Relaxed point defects in Ta4GaC3 (P63/mmc)

Each is one defect in a periodic cell, named by the atoms that it adds and removes. Nearby atoms may have rearranged, and its site needn't be the most stable one. Unless it was free, the lattice is the bulk crystal's, which may come from another functional.

One interstitial N atom (C42Ga14NTa56), relaxed in PBEsol with the lattice free:
113
Lattice="6.2469 5.41 0 1.5617 -8.1149 0 0 0 -23.735" pbc="T T T"
Ta 1.562 -6.314 -22.415
Ta 3.124 -3.611 -22.415
Ta 6.246 -3.609 -22.416
Ta 1.563 -0.905 -22.416
Ta 4.685 -0.905 -22.416
Ta 3.122 1.8 -22.415
Ta 6.246 1.798 -22.416
C 1.56 -4.512 -21.148
C 4.685 -4.51 -21.148
C 3.125 -1.807 -21.148
C 6.247 -1.806 -21.148
C 1.563 0.897 -21.148
C 4.684 0.897 -21.148
C 6.247 3.603 -21.148
Ta 3.123 -5.414 -19.972
Ta 1.562 -2.708 -19.971
Ta 4.685 -2.71 -19.969
Ta 3.122 -0.002 -19.969
Ta 6.249 -0.003 -19.969
Ta 4.685 2.701 -19.971
Ta 6.246 5.406 -19.971
Ga 1.563 -6.315 -17.806
Ga 3.122 -3.612 -17.806
Ga 6.249 -3.612 -17.806
Ga 1.559 -0.906 -17.806
Ga 4.685 -0.905 -17.806
Ga 3.122 1.801 -17.806
Ga 6.247 1.803 -17.806
Ta 3.123 -5.414 -15.64
Ta 1.562 -2.708 -15.642
Ta 4.685 -2.71 -15.644
Ta 3.122 -0.002 -15.644
Ta 6.249 -0.003 -15.644
Ta 4.685 2.701 -15.642
Ta 6.246 5.406 -15.642
C 1.56 -4.512 -14.464
C 4.685 -4.51 -14.464
C 3.125 -1.807 -14.465
C 6.247 -1.806 -14.465
C 1.563 0.897 -14.464
C 4.684 0.897 -14.465
C 6.247 3.603 -14.465
Ta 1.562 -6.314 -13.197
Ta 3.124 -3.611 -13.197
Ta 6.246 -3.609 -13.197
Ta 1.563 -0.905 -13.197
Ta 4.685 -0.905 -13.197
Ta 3.122 1.8 -13.197
Ta 6.246 1.799 -13.197
C 3.123 -5.413 -11.876
C 1.562 -2.71 -11.875
C 4.686 -2.709 -11.877
C 0.001 -0.002 -11.875
C 3.122 -0.004 -11.877
C 6.247 -0.002 -11.877
C 4.684 2.702 -11.875
Ta 6.247 3.603 -10.559
Ta 1.563 -4.515 -10.544
Ta 4.682 -4.512 -10.544
Ta 3.125 -1.804 -10.548
Ta 6.244 -1.807 -10.548
Ta 1.563 0.901 -10.544
Ta 4.687 0.896 -10.548
C 1.575 -6.306 -9.27
C 3.125 -3.626 -9.27
C 6.244 -3.613 -9.292
C 1.56 -0.901 -9.292
C 4.685 -0.905 -9.297
C 3.109 1.807 -9.27
C 6.251 1.799 -9.292
Ta 1.559 -2.699 -8.117
Ta 4.693 -2.698 -8.115
Ta 3.128 -0.016 -8.115
Ta 6.234 -0.002 -8.115
Ta 4.694 2.699 -8.117
Ta 6.24 5.399 -8.117
Ta 3.123 -5.413 -8.021
N 3.123 -5.413 -5.939
Ga 1.375 -4.41 -5.939
Ga 4.867 -4.401 -5.939
Ga 3.146 -1.881 -5.939
Ga 6.3 -1.75 -5.939
Ga 1.567 0.685 -5.939
Ga 4.61 0.916 -5.939
Ga 6.247 3.603 -5.939
Ta 3.123 -5.413 -3.856
Ta 1.559 -2.699 -3.761
Ta 4.693 -2.698 -3.762
Ta 3.128 -0.016 -3.762
Ta 6.234 -0.002 -3.762
Ta 4.694 2.699 -3.761
Ta 6.24 5.399 -3.761
C 1.575 -6.306 -2.608
C 3.125 -3.626 -2.608
C 6.244 -3.613 -2.586
C 1.56 -0.901 -2.586
C 4.685 -0.905 -2.581
C 3.109 1.807 -2.608
C 6.251 1.799 -2.586
Ta 1.563 -4.515 -1.333
Ta 4.682 -4.512 -1.333
Ta 3.125 -1.804 -1.33
Ta 6.244 -1.807 -1.33
Ta 1.563 0.901 -1.333
Ta 4.687 0.896 -1.33
Ta 6.247 3.603 -1.319
C 3.123 -5.413 -0.001
C 1.562 -2.71 -0.003
C 4.686 -2.709 -0.001
C 0.001 -0.002 -0.003
C 3.122 -0.004 -0.001
C 6.247 -0.002 -0.001
C 4.684 2.702 -0.003
